Relaxed structures from a DFT study of the reaction Si-C + H2O → Si-OH + H-C of one molecule with one Si-C bond in hydrogenated amorphous silicon carbonitride (SiCN:H) with 39% H (modelled as Si36N22C28H54)

They can include metastable forms, forms that only their symmetry keeps from distorting, and reference structures, such as a clean host or a free molecule. Many lattices were held, and may come from another functional. Learned potentials proposed many of the starting structures, and made any amorphous part.

A cell of the film after the reaction (28 C, 56 H, 22 N, 1 O and 36 Si atoms), relaxed in r2SCAN+rVV10:
143
Lattice="11.5693 0.2679 -0.4327 0.2692 11.4984 0.0281 -0.4302 0.0328 11.6362" pbc="T T T"
Si 4.575 1.365 -0.118
H 5.525 7.998 0.046
H 8.145 3.252 0.231
Si 8.724 0.848 0.34
C 5.349 6.976 0.399
N 4.925 3.013 0.476
H 0.314 3.45 0.536
C 7.978 10.741 0.52
H 0.438 5.4 0.626
H 11.351 8.469 0.694
H 8.719 9.947 0.677
C 0.113 2.413 0.795
H 3.503 9.79 0.772
C 7.918 2.478 0.982
Si 3.381 3.698 1.009
H 6.114 6.748 1.149
Si 3.641 6.826 1.134
C 0.672 8.847 1.135
H 4.808 10.831 1.127
Si 1.716 1.533 1.229
H 10.965 2.731 1.18
Si 0.291 10.676 1.221
C 5.056 0.274 1.308
C 10.122 0.305 1.596
Si 6.244 3.064 1.638
H 8.553 2.748 1.845
H 10.649 1.219 1.896
N 1.722 11.44 1.869
H 6.477 4.489 1.994
C 3.337 5.226 2.011
Si 6.936 11.04 2.022
C 2.86 2.42 2.318
H 3.997 8.952 2.369
H 11.503 6.873 2.465
C 3.405 8.046 2.548
H 4.25 5.082 2.617
Si 4.267 1.254 2.673
Si 1.583 8.451 2.733
N 6.197 9.796 3.01
N 7.765 0.396 3.126
N 5.673 2.225 3.076
H 6.775 8.994 3.263
H 9.596 9.8 3.335
Si 9.663 11.285 3.293
C 0.856 6.896 3.41
Si 2.074 5.492 3.458
Si 2.042 11.34 3.553
H 5.566 6.799 3.748
N 1.366 9.786 3.833
Si 2.044 2.664 3.95
N 1.105 4.118 3.923
C 3.834 11.59 4.004
Si 6.817 1.434 4.121
Si 4.221 7.344 4.112
N 0.987 1.279 4.171
Si 5.237 10.382 4.365
H 0.599 7.025 4.471
H 10.728 5.74 4.673
N 3.271 5.927 4.698
H 1.159 9.49 4.776
N 10.539 11.728 4.836
Si 11.329 1.615 4.936
N 7.64 2.722 4.875
N 10.446 3.112 4.881
H 6.945 3.475 4.909
H 5.385 4.454 5.063
H 10.185 8.547 5.062
C 5.816 0.366 5.238
Si -0.067 4.231 5.238
C 4.626 8.805 5.277
H 8.502 5.64 5.418
Si 4.095 1.079 5.535
C 3.172 2.794 5.496
Si 3.987 4.559 5.566
H 8.705 9.273 5.7
Si 8.957 3.215 5.847
H 3.741 9.083 5.866
C 9.756 9.075 5.922
H 5.388 8.462 5.996
H 6.703 11.668 6.146
Si 10.799 10.591 6.21
C 8.631 4.998 6.295
H 1.022 8.581 6.323
H 1.742 10.215 6.292
N 0.867 4.226 6.707
N 0.694 1.475 6.839
H 1.403 5.084 6.847
H 9.814 8.395 6.78
C 0.985 9.582 6.778
Si 1.851 2.806 6.925
H 7.702 5.03 6.879
H 9.428 5.433 6.91
N 3.791 0.325 7.045
H 4.527 10.917 7.118
N 3.967 4.989 7.237
N 8.925 2.413 7.411
H 3.984 5.973 7.486
H 7.631 8.76 7.481
C 10.667 11.449 7.898
H 6.596 0.308 8.024
H 5.437 3.006 8.036
H 9.318 3.104 8.059
N 7.784 11.368 8.111
Si 8.862 0.936 8.338
Si 0.325 0.835 8.386
H 2.976 8.687 8.448
Si 4.239 3.794 8.457
Si 1.739 9.531 8.476
Si 3.299 0.828 8.595
C 2.756 2.649 8.551
Si 7.76 9.718 8.605
H 11.285 4.981 8.805
H 0.744 6.08 8.772
C 2.06 11.293 8.969
H 10.84 6.645 9.252
H 5.549 1.396 9.446
H 9.573 8.29 9.361
H 6 8.568 9.445
O 6.337 9.472 9.435
Si 10.885 10.311 9.393
N 0.13 2.139 9.596
C 0.106 5.681 9.567
C 9.288 9.322 9.613
H 4.545 4.48 9.729
N 0.636 8.873 9.688
C 4.715 0.807 9.847
H 5.361 11.285 10.01
H 8.364 2.487 10.115
Si 1.732 2.685 10.128
C 8.9 1.527 10.182
Si 10.716 1.768 10.486
H 8.986 9.293 10.665
H 3.571 9.494 10.728
Si 1.869 11.263 10.788
C -0.02 11.233 11.11
N 1.96 4.061 11.194
Si 1.029 5.527 11.167
H 5.043 6.312 11.197
C 2.288 1.369 11.323
Si 1.348 8.515 11.273
H 6.907 10.495 11.318
C 2.727 9.732 11.386
N 1.988 6.926 11.494

A cell of the film after the gas was taken out (28 C, 54 H, 22 N and 36 Si atoms), relaxed in r2SCAN+rVV10:
140
Lattice="11.5693 0.2679 -0.4327 0.2692 11.4984 0.0281 -0.4302 0.0328 11.6362" pbc="T T T"
C 7.841 11.116 0.065
H 8.241 3.445 0.233
Si 8.786 1.031 0.265
N 4.928 3.029 0.345
C 5.341 6.937 0.28
H 0.366 3.503 0.519
H 0.45 5.404 0.542
C 0.153 2.459 0.73
H 11.387 8.501 0.675
H 3.531 9.783 0.656
C 7.983 2.64 0.941
Si 3.382 3.719 0.899
Si 3.642 6.83 1.032
H 4.752 10.862 1.03
Si 1.734 1.55 1.143
H 10.988 2.749 1.1
H 6.113 6.849 1.052
C 0.7 8.883 1.08
Si 0.319 10.713 1.148
C 5.019 0.297 1.191
C 10.137 0.335 1.506
Si 6.243 3.123 1.51
H 10.68 1.229 1.844
Si 6.947 11.067 1.767
N 1.754 11.461 1.797
H 8.55 2.891 1.856
H 6.397 4.555 1.889
C 3.329 5.236 1.917
C 2.872 2.446 2.225
H 4.032 8.953 2.262
H 11.531 6.899 2.375
C 3.435 8.052 2.448
H 4.246 5.087 2.515
Si 4.279 1.285 2.559
Si 1.623 8.47 2.663
N 6.245 9.816 2.803
N 7.757 0.402 2.916
N 5.687 2.251 2.93
H 6.844 9.035 3.074
H 9.598 9.808 3.247
Si 9.651 11.297 3.179
C 0.878 6.915 3.334
Si 2.083 5.501 3.385
Si 2.084 11.352 3.476
H 5.598 6.773 3.622
N 1.428 9.796 3.775
C 3.618 0.108 3.864
Si 2.053 2.676 3.863
N 1.106 4.127 3.863
Si 6.841 1.463 3.95
Si 4.265 7.338 3.997
N 1.005 1.28 4.093
H 7.288 3.639 4.226
Si 5.309 10.4 4.2
H 0.605 7.045 4.391
N 7.691 2.786 4.613
H 10.73 5.734 4.637
N 3.304 5.932 4.606
H 1.139 9.513 4.699
N 10.507 11.741 4.746
Si 11.342 1.597 4.856
N 10.465 3.099 4.869
H 5.413 4.429 4.936
C 5.878 0.399 5.121
C 4.713 8.819 5.128
Si -0.054 4.229 5.2
H 9.512 8.653 5.219
Si 4.129 1.082 5.424
C 3.193 2.79 5.399
Si 4.029 4.551 5.46
H 8.543 5.607 5.507
Si 8.925 3.147 5.747
H 3.834 9.116 5.72
H 5.477 8.481 5.846
H 8.313 9.78 5.873
H 6.481 0.239 6.023
C 9.301 9.338 6.046
H 1.501 10.154 6.189
Si 10.627 10.645 6.187
C 8.634 4.893 6.333
H 0.765 8.531 6.275
N 0.903 4.222 6.646
C 0.764 9.536 6.722
N 0.704 1.459 6.757
Si 1.872 2.791 6.832
H 1.458 5.07 6.779
N 3.781 0.303 6.912
H 7.695 4.921 6.9
H 9.436 5.241 6.994
H 9.253 8.747 6.966
H 4.476 10.874 6.971
N 8.498 2.115 7.134
N 4.033 4.956 7.139
H 7.536 2.457 7.278
H 4.144 5.929 7.404
H 5.466 2.918 7.93
H 7.151 11.022 7.92
C 10.602 11.516 7.876
Si 0.301 0.854 8.311
Si 4.285 3.743 8.345
H 2.858 8.661 8.269
Si 8.78 0.94 8.378
C 2.783 2.63 8.445
Si 1.638 9.519 8.371
Si 3.265 0.794 8.462
H 11.218 5.023 8.743
H 0.709 6.086 8.678
N 7.725 11.348 8.694
C 2.022 11.279 8.855
H 9.246 8.631 9.146
H 10.833 6.708 9.186
H 5.546 1.13 9.286
Si 10.878 10.369 9.401
N 0.156 2.183 9.489
C 0.073 5.715 9.488
H 4.617 4.414 9.618
N 0.59 8.901 9.639
C 4.64 0.718 9.736
H 6.628 9.295 9.819
C 9.376 9.383 9.94
Si 1.753 2.709 10.015
H 8.485 2.674 10.043
H 5.138 11.158 9.962
C 8.965 1.688 10.136
Si 7.745 10.25 10.076
Si 10.767 1.849 10.402
H 3.549 9.476 10.602
Si 1.879 11.281 10.685
H 9.637 8.821 10.843
N 1.972 4.087 11.078
Si 1.022 5.546 11.068
C 0.016 11.305 11.051
H 6.316 0.202 11.199
C 2.281 1.393 11.219
H 5.062 6.167 11.185
Si 1.34 8.534 11.2
C 2.729 9.742 11.278
Si 4.118 1.413 11.398
N 1.977 6.945 11.406
H 5.055 7.927 11.404

A cell of the film with the gas or its products, at a minimum along the reaction's path (28 C, 56 H, 22 N, 1 O and 36 Si atoms), relaxed in r2SCAN+rVV10:
143
Lattice="11.2074 -0.1609 0 -0.1613 11.5685 -0.4409 -0.002 -0.445 11.0987" pbc="T T T"
C 5.551 8.293 -0.309
Si 3.725 2.096 -0.075
H 0.07 8.465 -0.002
N 3.32 3.784 0.163
H 0.64 4.925 0.204
N 8.143 6.762 0.154
N 6.54 10.905 0.178
C 5.618 2.347 0.293
H 10.568 5.635 0.274
Si 4.641 6.813 0.354
Si 7.434 5.206 0.508
O 10.985 4.84 0.643
N 5.685 5.417 0.65
H 1.474 7.512 0.569
H 10.069 10.589 0.649
H 6.286 0.252 0.695
N 9.062 10.508 0.76
Si 2.866 10.982 0.79
Si 4.855 3.949 1.025
H 8.451 7.269 0.984
Si 5.804 9.597 0.951
H 5.885 1.769 1.188
N 3.193 1.147 1.272
H 0.643 11.209 1.367
H 2.978 8.04 1.646
N 4.301 10.189 1.609
H 0.352 2.132 1.862
C 3.648 7.209 1.863
C 1.428 10.684 1.919
N 7.068 9.05 1.985
H 1.14 9.629 2.01
H 3.042 6.33 2.11
H 9.115 4.499 2.219
C 8.025 4.596 2.173
Si 8.573 9.824 2.313
H 7.597 3.604 2.377
H 0.251 4.654 2.512
H 6.886 8.225 2.553
H 9.523 8.717 2.627
H 10.452 10.913 2.564
C 4.24 3.584 2.72
H 4.233 7.491 2.736
Si 3.483 1.879 2.883
H 3.492 4.354 2.947
H 7.688 5.263 2.976
H 5.761 1.209 3.262
Si 0.465 2.473 3.306
Si 4.484 10.685 3.28
N 0.51 4.186 3.385
H 5.007 3.638 3.494
C 4.81 0.924 3.733
H 1.303 7.156 3.694
Si 1.613 11.347 3.673
H 5.797 7.407 3.794
H 9.421 2.071 3.946
N 8.495 10.787 3.865
C 2.005 1.694 4.049
H 3.899 6.069 4.09
N 10.308 1.629 4.189
N 5.834 10.039 4.24
N 2.999 10.475 4.197
Si 10.241 -0.099 4.304
H 7.202 1.866 4.627
C 1.364 6.775 4.724
N 0.254 11.083 4.783
H 5.186 4.655 4.872
Si 0.574 5.065 4.859
H 9.445 5.695 4.894
Si 5.759 8.416 4.892
Si 7.142 11.034 4.965
Si 3.181 6.744 5.17
H 8.212 8.161 5.245
H 0.8 7.481 5.348
C 6.888 1.319 5.526
Si 5.029 1.239 5.551
C 10.073 5.11 5.578
H 9.607 4.127 5.706
C 4.061 8.336 5.721
Si 2.246 2.493 5.793
Si 3.434 10.132 5.828
N 1.578 4.109 5.905
C 7.346 7.911 5.875
H 7.342 4.522 5.985
H 7.292 6.817 5.966
Si 4.915 4.339 6.291
C 4.061 2.609 6.381
H 9.556 1.867 6.508
H 10.069 5.617 6.55
N 4.712 -0.13 6.659
H 0.209 2.122 6.832
C 6.745 4.113 6.811
C 3.708 5.763 6.785
Si 0.77 -0.171 6.932
C 7.322 10.613 6.858
C 1.163 1.632 7.077
Si 7.263 2.306 7.061
C 2.095 10.383 7.098
H 1.654 9.394 7.247
Si 2.092 4.975 7.323
Si 4.221 7.462 7.344
H 10.169 9.678 7.378
C 9.012 1.832 7.459
Si 7.218 8.819 7.506
H 1.124 6.081 7.581
C 10.363 10.741 7.588
H 7.009 4.702 7.697
Si 5.885 -0.209 7.954
N 5.703 8.081 7.981
Si 8.866 0.084 8.167
Si 4.483 2.237 8.21
H 9.55 2.44 8.197
C 6.181 1.559 8.401
H 10.804 10.745 8.6
N 2.058 3.923 8.722
N 3.295 8.081 8.725
H 0.732 8.769 8.657
Si 2.99 10.988 8.707
Si 1.612 2.219 8.767
N 4.686 3.82 8.886
C 4.801 10.549 8.921
H 6.998 6.187 9.104
H 5.606 4.057 9.245
H 9.155 8.545 9.175
C 3.167 1.282 9.285
H 8.006 4.025 9.322
Si 4.836 8.739 9.314
C 8.079 8.769 9.271
H 3.295 6.579 9.596
Si 1.86 8.59 9.597
H 0.501 2.022 9.742
Si 3.334 4.285 9.837
C 8.398 0.41 10.004
Si 7.006 1.828 10.076
Si 7.244 7.269 10.091
H 5.185 -0.401 10.234
H 0.649 6.635 10.167
N 2.402 10.139 10.222
C 7.925 3.496 10.281
N 3.451 5.873 10.32
H 9.304 0.881 10.428
H 8.972 3.265 10.541
Si 8.033 10.34 10.468
C 0.975 7.476 10.794

A cell of the film with the gas or its products, at a minimum along the reaction's path (28 C, 56 H, 22 N, 1 O and 36 Si atoms), relaxed in r2SCAN+rVV10:
143
Lattice="11.2074 -0.1609 0 -0.1613 11.5685 -0.4409 -0.002 -0.445 11.0987" pbc="T T T"
C 0.946 7.949 -0.294
C 5.517 8.306 -0.313
Si 3.708 2.099 -0.079
H 0.07 8.521 0.046
N 8.101 6.779 0.131
N 3.295 3.792 0.163
H 0.577 5.589 0.183
N 6.513 10.915 0.177
C 5.598 2.356 0.288
Si 4.623 6.819 0.354
Si 7.427 5.222 0.493
H 1.418 4.363 0.596
N 5.671 5.423 0.65
H 1.469 7.53 0.56
H 10.042 10.611 0.649
H 6.258 0.262 0.688
O 0.519 4.753 0.666
N 9.036 10.518 0.757
Si 2.84 10.99 0.787
H 8.531 7.26 0.918
Si 5.776 9.607 0.946
Si 4.842 3.956 1.025
H 5.866 1.778 1.183
N 3.168 1.156 1.269
H 0.618 11.218 1.367
H 2.962 8.047 1.645
N 4.273 10.197 1.606
H 0.322 2.133 1.883
C 3.627 7.212 1.862
C 1.404 10.693 1.918
N 7.038 9.058 1.978
H 1.116 9.637 2.009
H 9.171 4.536 2.126
C 8.078 4.619 2.134
H 3.014 6.337 2.108
Si 8.544 9.827 2.306
H 7.675 3.622 2.364
H 0.365 4.642 2.498
H 6.878 8.205 2.509
H 9.496 8.721 2.616
H 10.431 10.932 2.562
C 4.218 3.588 2.717
H 4.21 7.491 2.737
Si 3.456 1.884 2.884
H 3.479 4.365 2.951
H 7.78 5.287 2.953
H 5.735 1.214 3.258
Si 0.429 2.475 3.327
Si 4.459 10.69 3.278
N 0.45 4.184 3.413
H 4.987 3.636 3.489
C 4.785 0.93 3.731
H 1.27 7.154 3.697
Si 1.588 11.351 3.674
H 5.772 7.41 3.79
N 8.471 10.785 3.861
H 9.394 2.081 3.983
C 1.981 1.697 4.053
H 3.868 6.072 4.087
N 10.279 1.63 4.215
N 5.808 10.045 4.238
N 2.975 10.479 4.194
Si 10.215 -0.099 4.308
H 7.178 1.869 4.62
C 1.334 6.776 4.729
N 0.23 11.082 4.783
H 5.163 4.66 4.861
Si 0.541 5.068 4.877
H 9.415 5.694 4.942
Si 5.734 8.42 4.886
Si 7.118 11.037 4.96
Si 3.153 6.749 5.168
H 8.186 8.163 5.243
H 0.774 7.486 5.351
Si 5.007 1.244 5.548
C 6.866 1.322 5.519
C 10.053 5.114 5.622
C 4.035 8.34 5.716
Si 2.225 2.499 5.795
H 9.59 4.131 5.76
Si 3.41 10.137 5.825
N 1.559 4.114 5.911
C 7.319 7.915 5.872
H 7.321 4.522 5.971
H 7.264 6.822 5.967
Si 4.895 4.345 6.281
C 4.042 2.616 6.379
H 9.537 1.871 6.507
H 10.058 5.624 6.592
N 4.688 -0.123 6.656
H 0.19 2.126 6.832
C 6.724 4.118 6.8
C 3.692 5.768 6.781
Si 0.747 -0.166 6.931
C 7.299 10.619 6.852
C 1.142 1.635 7.076
Si 7.242 2.311 7.055
C 2.073 10.389 7.096
H 1.633 9.399 7.245
Si 2.079 4.98 7.321
Si 4.197 7.468 7.338
H 10.146 9.684 7.381
C 8.991 1.838 7.456
Si 7.191 8.828 7.501
H 1.115 6.089 7.584
C 10.34 10.747 7.588
H 6.992 4.712 7.681
Si 5.862 -0.204 7.949
N 5.674 8.094 7.975
Si 8.843 0.09 8.164
Si 4.465 2.244 8.207
H 9.525 2.447 8.195
C 6.162 1.564 8.396
H 10.781 10.755 8.601
N 2.058 3.923 8.711
N 3.266 8.085 8.72
H 0.703 8.777 8.654
Si 2.968 10.996 8.703
Si 1.592 2.226 8.766
N 4.68 3.822 8.894
C 4.777 10.556 8.917
H 6.94 6.201 9.099
H 5.602 4.061 9.243
H 9.123 8.548 9.175
C 3.148 1.29 9.283
H 7.966 4.035 9.305
Si 4.806 8.747 9.31
C 8.048 8.778 9.265
H 3.27 6.586 9.6
Si 1.833 8.6 9.591
H 0.481 2.03 9.739
Si 3.325 4.293 9.827
C 8.374 0.416 10.001
Si 6.989 1.835 10.069
Si 7.207 7.283 10.082
H 5.162 -0.395 10.231
H 0.552 6.688 10.18
N 2.379 10.146 10.218
C 7.904 3.506 10.265
N 3.427 5.878 10.323
H 9.282 0.884 10.425
H 8.959 3.286 10.507
Si 8.005 10.347 10.465

A cell of the film with the gas or its products, at a minimum along the reaction's path (28 C, 56 H, 22 N, 1 O and 36 Si atoms), relaxed in r2SCAN+rVV10:
143
Lattice="11.2074 -0.1609 0 -0.1613 11.5685 -0.4409 -0.002 -0.445 11.0987" pbc="T T T"
C 5.536 8.376 -0.274
C 0.992 7.965 -0.177
Si 3.826 2.15 -0.006
O 0.921 3.281 0.002
N 8.156 6.859 0.125
H 0.066 8.481 0.118
N 3.464 3.87 0.207
N 6.5 10.976 0.201
C 5.703 2.412 0.36
Si 4.694 6.881 0.422
Si 7.507 5.295 0.486
H 1.614 3.679 0.564
H 6.267 0.329 0.739
N 5.766 5.496 0.706
H 1.537 7.66 0.711
H 10.023 10.635 0.672
N 9.016 10.547 0.783
Si 2.84 11.05 0.825
H 8.605 7.34 0.901
Si 5.771 9.67 0.985
Si 4.966 4.019 1.091
H 6.004 1.839 1.247
N 3.237 1.208 1.307
H 0.621 11.33 1.397
N 4.259 10.236 1.647
H 3.044 8.072 1.764
H 0.305 2.149 1.879
C 3.707 7.226 1.944
C 1.393 10.773 1.938
N 7.014 9.115 2.028
H 1.086 9.721 1.996
H 9.281 4.589 2.09
C 8.19 4.677 2.111
H 3.093 6.343 2.153
H 7.792 3.677 2.338
Si 8.534 9.855 2.34
H 0.202 4.702 2.587
H 6.839 8.273 2.572
H 9.452 8.718 2.643
H 10.372 10.826 2.573
C 4.324 3.619 2.775
H 4.292 7.461 2.829
Si 3.505 1.928 2.914
H 7.907 5.338 2.939
H 3.613 4.415 3.032
H 5.75 1.217 3.324
Si 0.444 2.481 3.307
Si 4.444 10.714 3.326
N 0.492 4.207 3.426
H 5.091 3.624 3.551
C 4.789 0.95 3.784
H 1.229 7.217 3.766
H 9.391 2.014 3.869
H 5.76 7.431 3.868
N 8.445 10.805 3.906
C 2.006 1.748 4.033
Si 1.752 -0.181 4.133
N 10.278 1.596 4.15
H 3.791 6.096 4.17
N 2.96 10.509 4.237
Si 10.204 -0.13 4.302
N 5.782 10.069 4.296
H 7.148 1.912 4.674
C 1.279 6.819 4.791
N 0.221 11.043 4.758
H 5.072 4.727 4.944
Si 0.527 5.093 4.917
H 9.385 5.687 4.925
Si 5.701 8.449 4.954
Si 7.093 11.071 5.005
Si 3.094 6.786 5.252
H 8.151 8.196 5.294
H 0.697 7.508 5.418
Si 4.982 1.277 5.599
C 6.839 1.357 5.569
C 10.009 5.091 5.603
H 9.554 4.1 5.698
Si 2.226 2.55 5.763
C 3.996 8.375 5.779
C 7.291 7.953 5.935
Si 3.375 10.176 5.881
N 1.551 4.158 5.957
H 7.264 4.533 5.96
H 7.236 6.861 6.042
H 0.13 1.905 6.093
C 4.001 2.648 6.421
Si 4.844 4.393 6.367
H 9.48 1.914 6.523
H 9.982 5.572 6.588
N 4.648 -0.08 6.709
C 0.972 1.639 6.748
C 6.692 4.158 6.82
Si 0.703 -0.163 6.911
C 3.627 5.814 6.872
C 7.256 10.669 6.898
Si 7.198 2.353 7.1
C 2.034 10.45 7.152
H 1.593 9.465 7.336
H 10.077 9.705 7.32
Si 2.021 4.991 7.415
Si 4.158 7.516 7.41
C 8.953 1.877 7.482
Si 7.16 8.884 7.546
H 0.75 2.248 7.606
H 1.018 6.072 7.644
C 10.296 10.756 7.568
H 6.996 4.774 7.675
Si 5.821 -0.151 8.003
N 5.64 8.162 8.027
Si 8.819 0.127 8.181
H 9.51 2.483 8.205
Si 4.373 2.289 8.256
C 6.103 1.619 8.45
H 10.741 10.711 8.576
H 0.669 8.788 8.74
N 3.24 8.142 8.792
Si 2.897 11.081 8.779
N 4.671 3.9 8.86
N 2.034 3.99 8.861
C 4.719 10.631 8.973
H 6.932 6.267 9.131
H 0.229 1.831 9.166
H 5.611 4.085 9.198
H 9.113 8.621 9.182
H 7.988 4.095 9.285
C 8.038 8.845 9.286
C 3.062 1.383 9.418
Si 4.779 8.816 9.363
Si 1.469 2.487 9.591
H 3.31 6.681 9.69
Si 1.806 8.633 9.675
Si 3.394 4.393 9.881
C 8.383 0.465 10.022
Si 7.018 1.891 10.087
Si 7.216 7.354 10.105
C 7.943 3.57 10.248
H 5.138 -0.335 10.287
N 2.333 10.201 10.274
H 9.299 0.927 10.435
N 3.507 5.959 10.389
H 0.69 6.609 10.389
H 9.001 3.334 10.461
Si 7.994 10.4 10.492

A cell of the film after the reaction (28 C, 56 H, 22 N, 1 O and 36 Si atoms), relaxed in r2SCAN+rVV10:
143
Lattice="11.2074 -0.1609 0 -0.1613 11.5685 -0.4409 -0.002 -0.445 11.0987" pbc="T T T"
C 5.537 8.367 -0.291
C 0.987 7.94 -0.208
Si 3.809 2.139 -0.018
O 0.886 3.248 -0.018
N 8.147 6.848 0.112
H 0.06 8.455 0.084
N 3.439 3.859 0.2
N 6.507 10.968 0.19
C 5.686 2.403 0.342
Si 4.689 6.875 0.408
H 1.584 3.634 0.546
Si 7.495 5.284 0.477
H 10.031 10.597 0.641
H 6.265 0.318 0.722
N 5.754 5.485 0.697
H 1.526 7.628 0.681
N 9.022 10.546 0.756
Si 2.84 11.028 0.804
H 8.585 7.332 0.892
Si 5.777 9.659 0.97
Si 4.947 4.009 1.077
H 5.988 1.83 1.228
N 3.224 1.189 1.29
H 0.615 11.253 1.359
N 4.265 10.227 1.629
H 3.029 8.07 1.73
H 0.158 2.133 1.928
C 3.697 7.232 1.925
C 1.397 10.727 1.912
N 7.027 9.105 2.012
H 1.118 9.668 1.987
H 9.269 4.558 2.073
C 8.18 4.667 2.101
H 3.089 6.347 2.141
H 7.766 3.677 2.341
Si 8.528 9.882 2.316
H 10.387 11.123 2.509
H 0.253 4.722 2.557
H 6.853 8.271 2.568
H 9.508 8.803 2.635
C 4.301 3.608 2.758
H 4.276 7.483 2.81
Si 3.479 1.917 2.892
H 7.915 5.341 2.926
H 3.59 4.404 3.012
H 5.726 1.221 3.3
Si 0.394 2.503 3.338
Si 4.436 10.711 3.306
N 0.481 4.227 3.414
H 5.065 3.61 3.538
Si 1.568 11.372 3.656
C 4.77 0.946 3.766
H 1.224 7.21 3.755
H 5.768 7.432 3.839
N 8.445 10.85 3.864
C 1.972 1.739 3.995
H 9.4 2.173 4.145
H 3.791 6.085 4.141
N 2.947 10.505 4.216
Si 10.19 -0.033 4.304
N 10.287 1.701 4.326
N 5.782 10.07 4.272
H 7.131 1.913 4.647
N 0.192 11.037 4.717
C 1.283 6.816 4.781
H 5.084 4.725 4.914
Si 0.517 5.099 4.91
H 9.381 5.712 4.925
Si 5.707 8.447 4.928
Si 7.091 11.078 4.977
Si 3.099 6.776 5.227
H 8.159 8.203 5.274
H 0.712 7.511 5.411
C 6.83 1.359 5.546
Si 4.973 1.273 5.58
C 10.007 5.123 5.608
Si 2.211 2.53 5.721
H 9.542 4.141 5.735
C 4.004 8.363 5.751
N 1.52 4.129 5.944
C 7.296 7.954 5.909
Si 3.373 10.162 5.856
H 7.262 4.538 5.951
H 7.247 6.862 6.012
Si 4.842 4.386 6.333
C 3.994 2.648 6.392
H 9.507 1.936 6.532
H 9.999 5.627 6.581
N 4.639 -0.087 6.688
C 6.685 4.157 6.805
C 3.622 5.799 6.844
Si 0.703 -0.213 6.859
C 1.177 1.548 6.881
C 7.255 10.668 6.872
H 0.28 2.157 6.992
Si 7.194 2.351 7.079
C 2.03 10.406 7.124
H 1.619 9.411 7.312
H 10.07 9.7 7.33
Si 2.014 4.973 7.393
Si 4.16 7.502 7.386
C 8.949 1.885 7.473
Si 7.16 8.88 7.523
C 10.295 10.759 7.537
H 1.018 6.062 7.612
H 6.98 4.769 7.664
H 1.777 1.619 7.779
Si 5.816 -0.157 7.979
N 5.642 8.15 8.004
Si 8.817 0.129 8.158
Si 4.37 2.287 8.239
H 9.473 2.489 8.222
C 6.098 1.613 8.427
H 10.756 10.747 8.54
H 0.668 8.774 8.72
N 2.023 3.992 8.849
N 3.243 8.125 8.768
Si 2.893 11.063 8.758
N 4.66 3.889 8.858
C 4.719 10.62 8.95
H 0.174 1.899 9.078
H 6.934 6.258 9.11
H 5.6 4.082 9.189
H 9.113 8.616 9.16
H 7.97 4.091 9.275
Si 4.78 8.804 9.341
C 8.037 8.839 9.266
C 3.053 1.372 9.412
Si 1.422 2.495 9.557
H 3.312 6.667 9.671
Si 1.806 8.613 9.652
Si 3.379 4.382 9.873
C 8.376 0.46 9.999
Si 7.006 1.884 10.069
Si 7.215 7.345 10.086
C 7.929 3.562 10.236
H 5.135 -0.346 10.265
N 2.336 10.18 10.252
H 9.289 0.924 10.415
H 8.988 3.327 10.445
N 3.502 5.95 10.377
H 0.686 6.587 10.35
Si 7.995 10.396 10.469
